Relaxed structures from a DFT study of interstitial O in a stack of amorphous HfO2 between TiN(001) electrodes

They can include metastable forms and reference structures, such as a clean host or a free molecule. Learned potentials proposed many of the starting structures, and made any amorphous part.

A periodic cell (Hf53N65O107Ti65), relaxed in r2SCAN:
290
Lattice="10.79 0 0 0 10.79 0 -0.3902 -0.1193 27.2244" pbc="T T T"
Ti 2.462 0.767 0.037
Ti 8.233 4.111 0.046
N 10.358 4.535 0.021
Ti 5.772 5.754 0.017
N 7.848 6.195 0.036
Ti 7.415 8.196 0.004
Ti 9.125 0 0.091
N 0.385 0.355 0.056
N 4.537 1.193 0.056
Ti 6.602 1.707 0.064
N 8.696 2.034 0.078
Ti 10.766 2.363 0.109
Ti 1.7 4.944 0.074
Ti 9.912 6.665 0.065
N 1.228 6.967 0.068
Ti 3.318 7.361 0.055
Ti 0.819 9.067 0.102
Ti 4.939 9.904 0.085
N 2.463 0.766 2.133
Ti 4.536 1.181 2.128
N 6.605 1.611 2.134
N -0.023 2.429 2.141
Ti 2.069 2.832 2.12
N 4.123 3.262 2.097
Ti 6.19 3.671 2.107
N 8.264 4.101 2.124
Ti 10.35 4.522 2.103
N 1.639 4.911 2.127
Ti 3.695 5.341 2.103
N 5.78 5.753 2.09
Ti 7.854 6.18 2.129
N 9.927 6.59 2.126
Ti 1.216 6.979 2.149
N 3.298 7.403 2.121
Ti 5.386 7.828 2.126
N 7.441 8.252 2.093
Ti 9.505 8.654 2.077
Ti 2.89 9.48 2.085
N 4.949 9.901 2.14
Ti 7.003 10.339 2.078
N 9.099 10.74 2.139
Ti 0.386 0.36 2.161
Ti 8.684 2.024 2.154
N 0.802 9.068 2.151
Ti 6.603 1.585 4.248
Ti -0.036 2.421 4.224
N 2.039 2.839 4.238
Ti 4.112 3.262 4.229
N 6.186 3.672 4.218
Ti 8.262 4.086 4.234
N 10.341 4.502 4.233
Ti 1.637 4.909 4.222
N 3.699 5.327 4.232
Ti 5.764 5.747 4.222
N 7.853 6.164 4.229
Ti 9.928 6.585 4.241
N 1.212 6.99 4.235
Ti 3.282 7.412 4.233
N 5.366 7.822 4.218
Ti 7.449 8.251 4.234
N 9.51 8.653 4.235
Ti 0.793 9.077 4.239
N 2.872 9.482 4.248
Ti 4.944 9.892 4.242
N 7.02 10.311 4.235
N 0.38 0.352 4.269
Ti 2.457 0.757 4.269
N 4.526 1.182 4.251
N 8.678 2.01 4.25
Ti 9.092 10.721 4.26
Ti 8.668 2.006 6.349
N 4.101 3.248 6.338
Ti 6.183 3.654 6.321
N 8.26 4.071 6.335
Ti 10.348 4.492 6.337
N 5.773 5.739 6.308
Ti 7.855 6.146 6.344
Ti 1.186 6.988 6.318
N 3.282 7.401 6.323
Ti 5.377 7.826 6.306
N 7.445 8.229 6.339
Ti 0.368 0.359 6.379
N 2.435 0.776 6.372
Ti 4.508 1.197 6.394
N 6.598 1.581 6.351
N -0.051 2.42 6.387
Ti 2.01 2.83 6.352
N 1.618 4.91 6.375
Ti 3.702 5.302 6.374
N 9.926 6.564 6.354
Ti 9.523 8.64 6.38
N 0.787 9.069 6.353
Ti 2.855 9.494 6.414
N 4.941 9.896 6.355
Ti 7.018 10.294 6.381
N 9.088 10.717 6.387
Ti 3.285 7.368 8.303
Ti 2.38 0.811 8.434
Ti 6.6 1.56 8.409
Ti 4.105 3.315 8.403
N 6.175 3.649 8.374
Ti 8.247 3.999 8.39
N 10.336 4.486 8.434
Ti 5.764 5.761 8.364
Ti 10.002 6.528 8.436
N 1.212 6.995 8.423
N 5.362 7.817 8.406
Ti 7.439 8.248 8.4
Ti 0.761 9.025 8.405
Ti 4.986 9.826 8.402
N 8.628 1.98 8.51
Ti -0.07 2.471 8.544
N 2.001 2.848 8.46
Ti 1.57 4.903 8.513
N 3.689 5.354 8.534
N 7.855 6.125 8.475
N 9.535 8.626 8.539
N 2.875 9.443 8.54
Ti 9.066 10.724 8.475
N 0.362 0.359 8.56
N 4.491 1.2 8.553
N 7.005 10.264 8.553
O 8.231 4.053 10.43
O 5.776 5.767 10.409
O 10.416 2.306 10.508
O 7.679 8.144 10.475
O 0.788 9.234 10.507
O 2.473 0.596 10.617
O 6.567 1.305 10.571
O 4.123 3.357 10.571
O 1.721 5.181 10.575
Hf 7.74 5.978 10.637
O 9.867 6.497 10.574
O 4.828 10.06 10.636
Hf 4.477 1.43 10.731
Hf 3.815 5.353 10.745
Hf 2.869 9.269 10.676
O 9.031 10.645 10.674
O 3.454 7.395 11.104
Hf 0.325 0.582 11.202
Hf 8.339 2.228 11.249
Hf 9.753 8.505 11.184
Hf 6.799 9.866 11.286
Hf 0.575 5.552 12.179
O 5.728 8.45 12.534
O 7.225 3.052 12.712
O 7.66 6.103 12.679
O 8.344 9.001 12.651
O 1.282 1.361 12.792
O 9.583 1.548 12.801
O 4.167 1.644 12.777
O 4.231 5.416 12.814
O 10.51 7.385 12.765
O 2.632 9.273 12.809
O -0.107 9.913 12.75
O 6.964 0.252 12.945
O 10.018 4.302 12.955
O 1.899 3.983 13.067
Hf 3.977 7.5 13.295
O 1.887 6.586 13.511
Hf 3.808 3.603 13.742
Hf 2.784 0.435 13.76
Hf 7.2 7.745 13.823
Hf 8.966 10.66 13.833
Hf 7.761 4.461 13.896
Hf 0.377 2.84 13.982
Hf 0.822 8.458 14.122
O 5.471 7.173 14.695
O 4.394 10.25 14.694
Hf 6.067 0.7 14.779
O 2.414 2.177 14.843
O 6.182 4.665 15.044
O 7.382 9.4 14.994
O 7.993 1.184 15.157
O 4.957 2.307 15.161
O 2.922 7.882 15.17
O 10.005 9.484 15.203
O 1.763 10.131 15.186
O 8.934 3.787 15.376
O 0.576 4.582 15.4
O 8.136 6.468 15.352
O -0.135 1.475 15.478
O 3.419 4.503 15.511
Hf 2.024 5.968 15.595
O 0.277 7.108 15.8
Hf 9.741 5.426 16.409
Hf 6.147 6.145 16.411
Hf 3.732 9.425 16.481
Hf 3.468 2.563 16.637
Hf 0.372 10.538 16.634
Hf 9.007 2.232 16.714
O 6.021 10.631 16.7
Hf 7.875 9.502 16.951
O 3.188 0.637 17.139
O 4.723 7.725 17.127
O 9.227 0.274 17.279
O 7.284 2.352 17.625
O 10.181 3.668 17.658
O 7.614 5.178 17.708
O 2.06 6.297 17.662
O 1.902 9.242 17.746
O 4.962 5.134 17.81
O 7.17 7.746 17.8
O 10.105 9.031 17.94
O 4.871 2.457 18.045
O 2.301 3.532 17.997
O 0.874 0.989 18.168
O 9.986 6.34 18.266
Hf 0.739 7.646 18.49
O 4.366 9.816 18.537
Hf 5.797 0.736 18.674
Hf 6.348 3.767 18.696
O 7.423 10.319 18.753
Hf 3.228 5.165 18.956
Hf 5.3 8.027 19.064
Hf 2.524 0.055 19.176
Hf 0.593 2.846 19.156
O 9.579 1.689 19.439
Hf 8.254 6.437 19.417
Hf 9.458 10.443 19.431
O 3.721 7.009 19.909
O 6.682 2.027 20.033
O 6.315 6.541 20.074
O 8.57 8.393 20.089
O 4.304 0.956 20.221
O 4.604 4.151 20.233
O 7.536 4.394 20.298
O 0.494 10.128 20.292
O 1.86 1.638 20.448
O 1.957 4.342 20.379
O 1.083 7.058 20.379
O 5.825 9.32 20.6
O 10.265 3.675 20.665
O 2.88 9.62 20.836
Hf 8.432 2.556 20.877
O 8.54 0.089 21.209
O 9.307 6.182 21.193
Hf 3.391 2.784 21.474
Hf 0.386 5.301 21.508
Hf 5.747 5.267 21.679
Hf 7.604 9.203 21.652
Hf 2.735 7.6 21.769
Hf 4.569 10.412 21.855
Hf 1.203 -0.065 22.091
O 3.23 0.978 22.644
O 4.122 6.096 22.616
O 6.574 7.118 22.65
O 5.042 3.419 22.668
O 8.404 2.236 22.814
O 1.651 6.241 22.834
O 4.268 8.604 22.783
O 2.348 3.67 22.949
O 0.621 1.689 23.004
O 7.107 4.723 23.041
O 8.821 8.226 22.968
O 1.821 9.047 23.021
O 6.336 10.357 22.959
O 10.057 4.813 23.149
Hf 8.494 6.218 23.063
O 10.347 10.23 23.287
Hf 9.619 1.192 23.873
Hf 3.019 5.275 24.269
Hf 5.265 7.553 24.25
Hf 6.011 3.605 24.541
Hf 1.817 2.446 24.587
Hf 9.439 8.746 24.806
O 5.2 5.566 24.973
O 9.346 6.556 24.99
O 3.159 7.266 25.018
Hf 2.459 9.293 24.956
Hf 6.437 10.479 25.017
O 6.179 1.654 25.116
O 3.698 3.346 25.105
Hf 9.94 4.491 25.136
O 6.987 8.342 25.091
O 4.587 9.586 25.145
O 8.558 10.638 25.113
O 2.102 0.534 25.167
O -0.294 2.444 25.219
O 1.277 4.593 25.175
O 7.966 3.943 25.256
O 0.53 8.791 25.323
N 1.683 2.692 27.148
N 5.806 3.598 27.095
N 9.124 8.582 27.09
Ti 3.747 3.142 27.204
N 3.319 5.219 27.204
N 4.993 7.696 27.215
N 2.504 9.337 27.163
N 6.613 10.254 27.178

A periodic cell (Hf53N65O107Ti65), relaxed in r2SCAN:
290
Lattice="10.79 0 0 0 10.79 0 -0.3902 -0.1193 27.2244" pbc="T T T"
Ti 4.134 3.276 0.016
Ti 8.223 4.171 0.047
N 10.345 4.562 0.018
Ti 5.763 5.79 0.038
N 7.856 6.232 0.022
N 9.504 8.71 0.034
Ti 9.142 10.756 0.036
N 0.381 0.38 0.065
Ti 2.463 0.803 0.069
N 4.538 1.219 0.067
Ti 6.61 1.734 0.051
N 8.691 2.073 0.079
Ti 10.739 2.376 0.11
Ti 1.679 4.968 0.094
Ti 9.926 6.726 0.085
N 1.215 7.01 0.065
Ti 3.282 7.395 0.055
Ti 0.738 9.108 0.09
Ti 4.974 9.95 0.096
N 2.459 0.796 2.144
Ti 4.537 1.204 2.137
N 6.606 1.638 2.129
Ti 8.685 2.051 2.147
N -0.031 2.454 2.144
Ti 2.051 2.86 2.12
N 4.119 3.292 2.103
Ti 6.199 3.697 2.096
N 8.259 4.131 2.122
Ti 10.336 4.539 2.105
N 1.632 4.942 2.135
Ti 3.691 5.378 2.091
N 5.775 5.782 2.089
Ti 7.85 6.213 2.128
N 9.924 6.622 2.127
N 3.293 7.434 2.122
Ti 5.379 7.863 2.126
N 7.436 8.279 2.101
N 0.796 9.099 2.149
Ti 2.897 9.509 2.083
N 4.951 9.931 2.148
Ti 7.004 10.364 2.084
N 9.096 10.768 2.133
Ti 0.378 0.389 2.169
Ti 1.213 7.015 2.155
Ti 9.49 8.689 2.155
N 8.677 2.038 4.249
Ti -0.039 2.449 4.228
N 2.037 2.867 4.241
Ti 4.111 3.291 4.218
N 6.186 3.7 4.217
Ti 8.256 4.116 4.234
N 10.339 4.529 4.234
Ti 1.64 4.936 4.217
N 3.697 5.355 4.232
Ti 5.761 5.772 4.212
N 7.851 6.191 4.233
Ti 9.929 6.608 4.244
N 1.21 7.018 4.24
Ti 3.28 7.437 4.234
N 5.364 7.849 4.217
N 2.872 9.51 4.247
Ti 4.946 9.921 4.242
N 7.021 10.339 4.241
N 0.379 0.38 4.277
Ti 2.456 0.787 4.269
N 4.527 1.21 4.257
Ti 6.604 1.614 4.252
Ti 7.443 8.276 4.255
N 9.509 8.682 4.261
Ti 0.797 9.108 4.252
Ti 9.09 10.752 4.28
N 4.102 3.274 6.337
Ti 6.18 3.68 6.324
N 8.261 4.096 6.333
Ti 10.35 4.518 6.34
N 5.773 5.763 6.307
Ti 1.191 7.01 6.32
N 3.284 7.426 6.321
Ti 5.378 7.849 6.305
N 7.447 8.253 6.349
Ti 0.372 0.391 6.386
N 2.439 0.804 6.373
Ti 4.511 1.227 6.398
N 6.599 1.609 6.353
Ti 8.666 2.035 6.352
N -0.049 2.447 6.389
Ti 2.015 2.859 6.356
N 1.621 4.935 6.375
Ti 3.707 5.323 6.382
Ti 7.853 6.165 6.351
N 9.927 6.589 6.357
Ti 9.526 8.663 6.373
N 0.79 9.095 6.358
Ti 2.861 9.521 6.415
N 4.944 9.923 6.357
Ti 7.016 10.321 6.389
N 9.089 10.744 6.396
Ti 3.294 7.391 8.294
Ti 2.388 0.838 8.435
Ti 6.604 1.582 8.41
Ti 4.108 3.342 8.41
N 6.178 3.674 8.377
Ti 8.249 4.023 8.39
N 10.339 4.512 8.438
Ti 5.765 5.783 8.37
Ti 10.006 6.545 8.436
N 1.216 7.018 8.423
N 5.365 7.841 8.411
Ti 7.437 8.269 8.401
Ti 0.77 9.045 8.404
Ti 4.992 9.851 8.404
N 8.632 2.004 8.516
Ti -0.066 2.502 8.538
N 2.006 2.874 8.463
Ti 1.575 4.929 8.513
N 3.69 5.381 8.544
N 7.857 6.147 8.477
N 9.544 8.649 8.548
N 2.883 9.467 8.538
Ti 9.07 10.751 8.477
N 0.371 0.385 8.572
N 4.497 1.223 8.559
N 7.011 10.287 8.558
O 8.234 4.071 10.431
O 5.777 5.791 10.422
O 10.428 2.339 10.51
O 7.685 8.163 10.478
O 0.808 9.245 10.494
O 2.492 0.615 10.615
O 6.575 1.322 10.574
O 4.128 3.382 10.585
O 1.723 5.205 10.592
Hf 7.744 5.994 10.634
O 9.871 6.511 10.573
Hf 4.49 1.456 10.733
Hf 3.816 5.377 10.749
Hf 2.889 9.288 10.66
O 4.841 10.08 10.653
O 9.042 10.67 10.657
Hf 0.351 0.613 11.171
Hf 8.353 2.241 11.238
O 3.471 7.422 11.153
Hf 9.756 8.533 11.152
Hf 6.82 9.888 11.287
Hf 0.559 5.567 12.177
O 5.77 8.457 12.544
O 8.381 9.036 12.648
O 7.23 3.055 12.703
O 7.689 6.097 12.681
O 10.518 7.417 12.744
O -0.072 9.954 12.703
O 1.303 1.383 12.782
O 9.583 1.555 12.794
O 4.189 1.678 12.798
O 4.23 5.441 12.839
O 2.607 9.308 12.807
O 6.981 0.256 12.949
O 10.017 4.299 12.948
O 1.909 3.998 13.11
Hf 4.034 7.516 13.304
O 1.845 6.603 13.53
Hf 2.8 0.487 13.787
Hf 3.82 3.637 13.772
Hf 7.265 7.743 13.817
Hf 7.769 4.447 13.9
Hf 9.015 10.681 13.88
Hf 0.35 2.829 13.985
Hf 0.918 8.553 13.966
O 4.411 10.206 14.637
Hf 6.04 0.694 14.737
O 5.534 7.169 14.683
O 2.361 2.171 14.894
O 6.149 4.625 15.014
O 7.483 9.382 15.012
O 10.136 9.367 15.1
O 7.94 1.179 15.151
O 4.91 2.272 15.186
O 2.951 7.866 15.154
O 1.828 10.158 15.217
O 8.147 6.411 15.347
O 10.556 1.335 15.385
O 8.931 3.704 15.363
O 0.55 4.545 15.393
O 3.421 4.494 15.56
Hf 1.995 5.944 15.575
O 0.293 6.986 16.141
Hf 6.156 6.099 16.397
Hf 9.705 5.33 16.47
Hf 3.793 9.382 16.467
Hf 0.341 10.422 16.604
Hf 8.962 2.136 16.712
Hf 3.431 2.56 16.663
O 5.953 10.545 16.659
Hf 7.754 9.432 17.005
O 4.809 7.711 17.089
O 9.177 0.147 17.233
O 3.373 0.61 17.22
O 7.226 2.283 17.595
O 10.166 3.563 17.629
O 2.259 6.282 17.626
O 7.638 5.115 17.651
O 1.903 9.208 17.702
O 5.007 5.199 17.904
O 7.195 7.644 17.868
O 10.092 8.936 17.927
O 0.945 0.976 18.036
O 2.262 3.537 18.021
O 4.833 2.548 18.067
Hf 0.739 7.504 18.305
O 10.001 6.155 18.372
Hf 5.701 0.748 18.598
O 4.359 9.678 18.568
Hf 6.38 3.754 18.715
O 7.317 10.291 18.76
Hf 3.228 5.144 18.999
Hf 2.531 -0.027 19.113
Hf 0.583 2.764 19.104
Hf 5.336 7.925 19.079
O 9.565 1.585 19.36
Hf 9.42 10.323 19.421
Hf 8.28 6.337 19.462
O 6.637 1.994 20.015
O 3.795 6.943 20.011
O 8.573 8.351 20.11
O 4.29 0.859 20.158
O 7.729 4.288 20.159
O 6.356 6.424 20.161
O 1.173 6.925 20.236
O 0.499 10.149 20.213
O 4.598 4.126 20.293
O 1.852 1.58 20.428
O 1.978 4.275 20.447
O 10.283 3.55 20.646
O 5.806 9.162 20.666
Hf 8.422 2.436 20.837
O 2.85 9.587 20.856
O 8.463 0.052 21.145
O 9.302 6.113 21.264
Hf 3.31 2.846 21.533
Hf 0.331 5.152 21.547
Hf 2.636 7.624 21.715
Hf 7.594 9.161 21.685
Hf 5.534 5.34 21.767
Hf 4.592 10.378 21.835
Hf 1.277 0.044 21.964
O 3.252 0.987 22.594
O 3.793 6.081 22.628
O 8.439 2.125 22.8
O 4.844 3.503 22.768
O 1.095 6.687 22.839
O 6.434 7.054 22.767
O 4.153 8.639 22.848
O 7.001 4.611 22.91
O 8.774 8.112 22.946
O 0.679 1.653 23.039
O 2.2 3.805 22.995
O 1.724 9.092 23.049
O 10.341 10.176 22.952
O 6.332 10.33 22.955
O 9.967 4.618 23.116
Hf 8.387 6.092 23.118
Hf -0.128 8.217 23.682
Hf 9.636 1.073 23.853
Hf 3.071 5.236 24.445
Hf 5.193 7.621 24.356
Hf 1.753 2.485 24.649
Hf 5.989 3.583 24.577
O 9.596 6.529 24.811
O 5.163 5.578 24.953
Hf 2.559 9.411 25.034
Hf 6.586 10.456 25.016
O 8.59 -0.049 25.142
O 6.168 1.649 25.103
O 3.665 3.338 25.14
Hf 9.939 4.475 25.136
O 3.096 7.29 25.056
O 2.114 0.592 25.186
O -0.33 2.422 25.201
O 7.922 4.101 25.195
O 1.257 4.64 25.205
O 6.861 8.329 25.16
O 4.601 9.661 25.177
O 0.543 8.9 25.34
N 1.664 2.719 27.142
N 5.803 3.628 27.065
N 3.304 5.252 27.165
N 4.981 7.725 27.221
Ti 7.076 8.11 27.2
N 2.507 9.379 27.166
N 6.634 10.282 27.181

A periodic cell (Hf53N65O107Ti65), relaxed in r2SCAN:
290
Lattice="10.79 0 0 0 10.79 0 -0.3902 -0.1193 27.2244" pbc="T T T"
N 0.418 0.359 0.046
N 10.373 4.523 0.018
N 3.713 5.343 -0.001
Ti 5.773 5.751 0.02
Ti 3.315 7.394 0.026
Ti 7.393 8.185 0.033
Ti 9.151 0.023 0.105
Ti 2.523 0.713 0.072
N 4.591 1.202 0.129
Ti 6.617 1.699 0.065
N 8.718 2.03 0.06
Ti 10.784 2.366 0.095
Ti 8.244 4.104 0.05
Ti 1.709 4.977 0.066
N 7.852 6.196 0.054
Ti 9.919 6.628 0.097
N 1.23 6.982 0.051
Ti 0.868 9.076 0.084
Ti 4.944 9.891 0.076
N 6.627 1.611 2.139
Ti 8.704 2.023 2.15
N -0.006 2.429 2.127
Ti 2.085 2.83 2.107
N 4.137 3.265 2.105
Ti 6.197 3.674 2.11
N 8.278 4.099 2.127
Ti 10.368 4.518 2.103
N 1.651 4.912 2.122
Ti 3.703 5.34 2.112
N 5.787 5.751 2.097
Ti 7.858 6.179 2.142
N 9.939 6.585 2.144
Ti 1.23 6.984 2.149
N 3.306 7.406 2.114
Ti 5.39 7.822 2.136
N 7.448 8.249 2.109
Ti 9.517 8.653 2.075
N 0.817 9.069 2.144
Ti 2.898 9.48 2.104
N 4.963 9.898 2.142
Ti 7.026 10.335 2.081
N 9.117 10.742 2.138
Ti 0.403 0.361 2.155
N 2.485 0.764 2.151
Ti 4.563 1.182 2.155
N 8.693 2.01 4.248
Ti -0.024 2.424 4.22
N 2.051 2.841 4.234
Ti 4.122 3.263 4.236
N 6.198 3.673 4.223
Ti 8.276 4.085 4.232
N 10.354 4.502 4.232
Ti 1.646 4.912 4.218
N 3.709 5.329 4.234
Ti 5.776 5.747 4.229
N 7.863 6.164 4.237
Ti 9.94 6.582 4.248
N 1.223 6.992 4.237
Ti 3.292 7.417 4.238
N 5.376 7.822 4.224
Ti 7.458 8.252 4.239
N 9.523 8.655 4.238
Ti 0.806 9.076 4.24
Ti 4.958 9.89 4.248
N 7.034 10.312 4.239
N 0.394 0.353 4.266
Ti 2.47 0.755 4.271
N 4.541 1.183 4.263
Ti 6.623 1.587 4.257
N 2.884 9.482 4.254
Ti 9.107 10.724 4.261
N 4.111 3.25 6.342
Ti 6.194 3.657 6.324
N 8.272 4.072 6.336
Ti 10.361 4.493 6.338
N 5.783 5.741 6.313
Ti 7.866 6.146 6.344
Ti 1.196 6.989 6.321
N 3.292 7.403 6.327
Ti 5.388 7.827 6.311
N 7.456 8.231 6.345
Ti 0.379 0.363 6.379
N 2.446 0.778 6.377
Ti 4.519 1.199 6.393
N 6.61 1.583 6.356
Ti 8.68 2.007 6.351
N -0.04 2.422 6.383
Ti 2.021 2.832 6.356
N 1.629 4.912 6.377
Ti 3.709 5.304 6.373
N 9.937 6.566 6.358
Ti 9.534 8.643 6.383
N 0.798 9.07 6.353
Ti 2.865 9.496 6.416
N 4.952 9.898 6.361
Ti 7.03 10.296 6.381
N 9.1 10.719 6.385
Ti 3.294 7.372 8.308
Ti 2.389 0.812 8.437
Ti 6.61 1.564 8.412
Ti 4.114 3.316 8.405
N 6.186 3.651 8.375
Ti 8.258 4.004 8.393
N 10.347 4.489 8.433
Ti 5.776 5.763 8.367
Ti 10.011 6.531 8.44
N 1.222 6.998 8.425
N 5.371 7.82 8.41
Ti 7.448 8.25 8.405
Ti 0.772 9.029 8.406
Ti 4.995 9.83 8.406
N 8.636 1.983 8.51
Ti -0.061 2.473 8.547
N 2.011 2.851 8.46
Ti 1.579 4.905 8.518
N 3.699 5.356 8.535
N 7.864 6.128 8.478
N 9.545 8.63 8.54
N 2.884 9.446 8.544
Ti 9.075 10.725 8.477
N 0.371 0.363 8.557
N 4.499 1.204 8.559
N 7.014 10.266 8.55
O 8.243 4.058 10.426
O 5.787 5.769 10.411
O 10.425 2.313 10.503
O 7.686 8.145 10.475
O 0.796 9.24 10.501
O 2.481 0.603 10.622
O 6.571 1.307 10.569
O 4.133 3.36 10.56
O 1.732 5.181 10.578
Hf 7.753 5.98 10.646
O 9.871 6.502 10.568
O 4.833 10.065 10.643
Hf 4.484 1.435 10.745
Hf 3.827 5.355 10.748
Hf 2.874 9.274 10.684
O 9.036 10.65 10.663
O 3.461 7.398 11.103
Hf 0.331 0.59 11.206
Hf 8.344 2.229 11.243
Hf 9.759 8.513 11.182
Hf 6.804 9.864 11.295
Hf 0.594 5.549 12.191
O 5.737 8.443 12.532
O 7.229 3.057 12.7
O 7.675 6.098 12.686
O 8.351 9.007 12.652
O -0.105 9.924 12.733
O 1.278 1.377 12.797
O 9.579 1.551 12.788
O 4.162 1.671 12.786
O 4.238 5.416 12.813
O 10.528 7.388 12.752
O 2.62 9.279 12.807
O 6.961 0.25 12.945
O 10.024 4.309 12.962
O 1.899 3.985 13.077
Hf 3.982 7.499 13.298
O 1.901 6.583 13.517
Hf 2.775 0.455 13.774
Hf 3.801 3.621 13.763
Hf 7.211 7.741 13.824
Hf 8.97 10.676 13.845
Hf 7.768 4.449 13.903
Hf 0.363 2.847 14.006
Hf 0.838 8.468 14.099
O 4.396 10.239 14.648
O 5.48 7.161 14.691
Hf 6.054 0.71 14.774
O 2.386 2.188 14.869
O 6.177 4.643 15.038
O 7.404 9.393 14.996
O 7.967 1.209 15.142
O 4.928 2.305 15.179
O 2.926 7.894 15.16
O 10.025 9.453 15.155
O 1.764 10.154 15.191
O -0.195 1.435 15.447
O 8.946 3.768 15.377
O 0.593 4.587 15.409
O 8.13 6.453 15.361
O 3.423 4.524 15.535
Hf 2.023 6 15.636
O 0.274 7.105 15.789
Hf 9.749 5.419 16.407
Hf 6.141 6.118 16.412
Hf 3.771 9.424 16.452
Hf 0.321 10.511 16.609
Hf 8.963 2.205 16.747
Hf 3.452 2.588 16.654
O 5.981 10.596 16.664
Hf 7.845 9.432 16.962
O 3.3 0.638 17.14
O 4.717 7.711 17.097
O 9.169 0.225 17.24
O 7.2 2.318 17.581
O 10.172 3.669 17.624
O 7.62 5.131 17.717
O 2.037 6.337 17.703
O 1.884 9.251 17.695
O 7.147 7.673 17.804
O 4.974 5.181 17.869
O 10.009 8.991 17.903
O 0.937 1.037 18.044
O 2.265 3.578 18
O 4.826 2.532 18.091
O 9.989 6.332 18.275
Hf 0.694 7.704 18.527
O 4.368 9.774 18.529
Hf 5.776 0.77 18.621
O 7.335 10.253 18.731
Hf 6.372 3.758 18.759
Hf 3.223 5.177 18.971
Hf 5.28 7.982 19.05
Hf 2.537 0.026 19.076
Hf 0.555 2.829 19.085
O 9.523 1.662 19.276
Hf 8.25 6.371 19.422
Hf 9.369 10.409 19.451
O 3.688 7.012 19.936
O 6.731 2.003 20.009
O 6.314 6.519 20.097
O 8.517 8.355 20.099
O 0.489 10.03 20.083
O 4.324 0.952 20.192
O 4.614 4.178 20.271
O 7.574 4.366 20.333
O 1.864 1.623 20.389
O 2.009 4.321 20.446
O 1.04 7.035 20.398
O 10.253 3.7 20.577
O 5.715 9.19 20.663
O 2.864 9.644 20.785
Hf 8.514 2.43 20.948
O 8.317 0.019 21.162
O 9.302 6.208 21.211
Hf 3.349 2.838 21.489
Hf 0.362 5.272 21.496
Hf 5.7 5.332 21.706
Hf 7.515 9.089 21.681
O 10.273 1.304 21.84
Hf 2.616 7.654 21.755
Hf 4.533 10.423 21.807
Hf 1.212 0.155 21.868
O 3.168 0.989 22.57
O 4.921 3.549 22.73
O 4.131 6.246 22.664
O 6.57 7.252 22.668
O 1.661 6.181 22.816
O 1.49 9.097 22.834
O 8.13 2.323 22.924
O 2.169 3.487 23.011
O 8.913 8.336 23.032
O 3.956 8.769 22.984
O 6.245 10.291 22.969
O 7.058 4.847 23.083
O 10.015 4.821 23.133
Hf 8.495 6.278 23.056
Hf 9.563 1.261 23.735
O 0.775 0.704 23.776
Hf 2.992 5.242 24.263
Hf 5.186 7.59 24.299
Hf 6.037 3.619 24.559
Hf 2.399 9.356 24.71
Hf 1.855 2.299 24.76
O 8.624 10.589 24.871
O 5.16 5.593 25.002
O 9.316 6.516 25.019
O 3.084 7.292 25.037
Hf 9.31 8.589 25.027
Hf 6.458 10.479 24.997
O 6.16 1.645 25.123
O -0.325 2.502 25.074
O 3.692 3.346 25.13
Hf 9.952 4.498 25.127
O 7 8.309 25.129
O 1.27 4.678 25.206
O 0.461 8.935 25.244
O 4.632 9.54 25.203
O 2.567 0.519 25.344
O 7.959 3.972 25.273
N 1.701 2.664 27.08
N 5.814 3.598 27.089
N 2.519 9.323 27.139
Ti 3.77 3.139 27.213
N 4.996 7.686 27.217
N 9.126 8.58 27.165
N 6.646 10.253 27.164
